Relaxed structures: Pm-3m TmTl(110) on Fm-3m CoSi2(110)

3 cells of TmTl(110) on 3 of CoSi2(110), with [1-11] along [1-1-2]; the film is strained by +1.2% and +1.2% in the plane and −1.1% along its normal. The learned potential PET-MAD placed the film on the substrate, for up to three pairs of terminations. DFT then relaxed up to 6 Å on each side of the interface, with the rest of the substrate held and the rest of the film rigid, and the same atoms of each slab alone.

The interface (21 Co, 42 Si, 15 Tl and 15 Tm atoms), relaxed in r2SCAN+rVV10:
93
Lattice="3.7533 5.3079 0 -7.5065 5.3079 0 0 0 38.4" pbc="T T F"
Co -0.004 0.003 7.025
Co -3.758 5.311 7.025
Co -0.005 5.311 7.025
Si -5.633 4.032 7.089
Si -1.88 4.032 7.089
Si 1.873 4.032 7.089
Si -5.633 6.587 7.094
Si -1.879 6.587 7.094
Si 1.874 6.587 7.094
Si 0 1.322 8.868
Co -1.877 2.657 8.894
Co 1.876 2.657 8.894
Si -3.753 3.993 8.868
Si 0 3.993 8.868
Si -3.753 6.63 8.868
Si 0 6.63 8.868
Co -1.877 7.964 8.894
Si -3.753 9.3 8.868
Co -0.002 0.001 10.735
Co -3.755 5.309 10.735
Co -0.002 5.309 10.735
Si -1.877 1.327 10.768
Si -5.63 3.986 10.77
Si -1.877 3.987 10.77
Si 1.876 3.987 10.77
Si -5.63 6.635 10.768
Si -1.877 6.635 10.768
Si 0 1.327 12.619
Co -1.877 2.654 12.619
Co 1.877 2.654 12.619
Si -3.753 3.981 12.619
Si 0 3.981 12.619
Si -3.753 6.635 12.619
Si 0 6.635 12.619
Co -1.877 7.962 12.619
Si -3.753 9.289 12.619
Si -1.874 1.333 14.498
Si -5.631 3.992 14.477
Si -1.866 3.978 14.501
Si 1.88 3.971 14.503
Co -3.752 5.309 14.503
Co 0.01 5.307 14.518
Co 3.749 5.305 14.524
Si -5.637 6.637 14.5
Si -1.87 6.624 14.478
Co -1.872 7.964 16.317
Si -0.011 1.271 16.421
Co 1.86 2.64 16.391
Co -1.852 2.659 16.387
Si -3.753 4.01 16.38
Si 0.024 4.029 16.412
Si -3.747 6.604 16.385
Si 0.02 6.629 16.384
Si -3.768 9.292 16.397
Si -1.842 4.054 18.13
Si -5.647 6.554 18.152
Si -1.878 6.702 18.193
Si -1.872 9.24 18.193
Si -1.822 1.395 18.254
Si 1.833 3.911 18.263
Co -3.735 5.303 18.402
Co 0.006 5.396 18.377
Co -3.748 10.524 18.392
Tm -3.681 2.859 20.091
Tm -3.93 7.737 20.143
Tl -0.065 2.761 20.46
Tm 1.884 5.356 20.671
Tl -1.752 5.594 20.724
Tl -5.963 4.96 20.829
Tl -2.601 1.965 23.129
Tm -1.89 8.102 23.15
Tm 0.664 1.249 23.221
Tl 2.638 3.772 23.213
Tm -0.615 4.557 23.246
Tl -3.786 5.468 23.213
Tl 0.048 2.863 25.815
Tm -3.079 3.747 25.815
Tl -6.207 4.632 25.815
Tm 1.925 5.517 25.815
Tl -1.203 6.401 25.815
Tm -4.33 7.286 25.815
Tm 0.672 1.094 28.465
Tl -2.451 1.98 28.468
Tl 2.554 3.75 28.468
Tm -0.579 4.633 28.465
Tl -3.702 5.519 28.468
Tm -1.83 8.171 28.465
Tm -3.081 3.739 31.142
Tm 1.923 5.508 31.142
Tm -4.332 7.278 31.142
Tl 0.043 2.853 31.248
Tl -6.212 4.622 31.248
Tl -1.208 6.392 31.248

The strained slab of Pm-3m TmTl(110) alone (15 Tl and 15 Tm atoms), relaxed in r2SCAN+rVV10:
30
Lattice="3.7533 5.3079 0 -7.5065 5.3079 0 0 0 24" pbc="T T F"
Tl -0.024 2.82 6.619
Tl -6.279 4.59 6.617
Tl -1.274 6.361 6.617
Tm -3.141 3.71 6.793
Tm 1.861 5.478 6.792
Tm -4.392 7.248 6.792
Tm 0.648 1.073 9.392
Tl -2.481 1.956 9.4
Tl 2.524 3.726 9.4
Tm -0.604 4.611 9.393
Tl -3.732 5.496 9.401
Tm -1.853 8.151 9.392
Tl 0.06 2.856 11.995
Tm -3.068 3.74 11.995
Tl -6.195 4.625 11.995
Tm 1.937 5.51 11.995
Tl -1.191 6.395 11.995
Tm -4.319 7.279 11.995
Tm 0.684 1.087 14.645
Tl -2.439 1.974 14.648
Tl 2.565 3.743 14.648
Tm -0.567 4.626 14.645
Tl -3.69 5.512 14.648
Tm -1.818 8.165 14.645
Tm -3.07 3.732 17.322
Tm 1.935 5.502 17.322
Tm -4.321 7.271 17.322
Tl 0.055 2.846 17.428
Tl -6.201 4.616 17.428
Tl -1.196 6.385 17.428
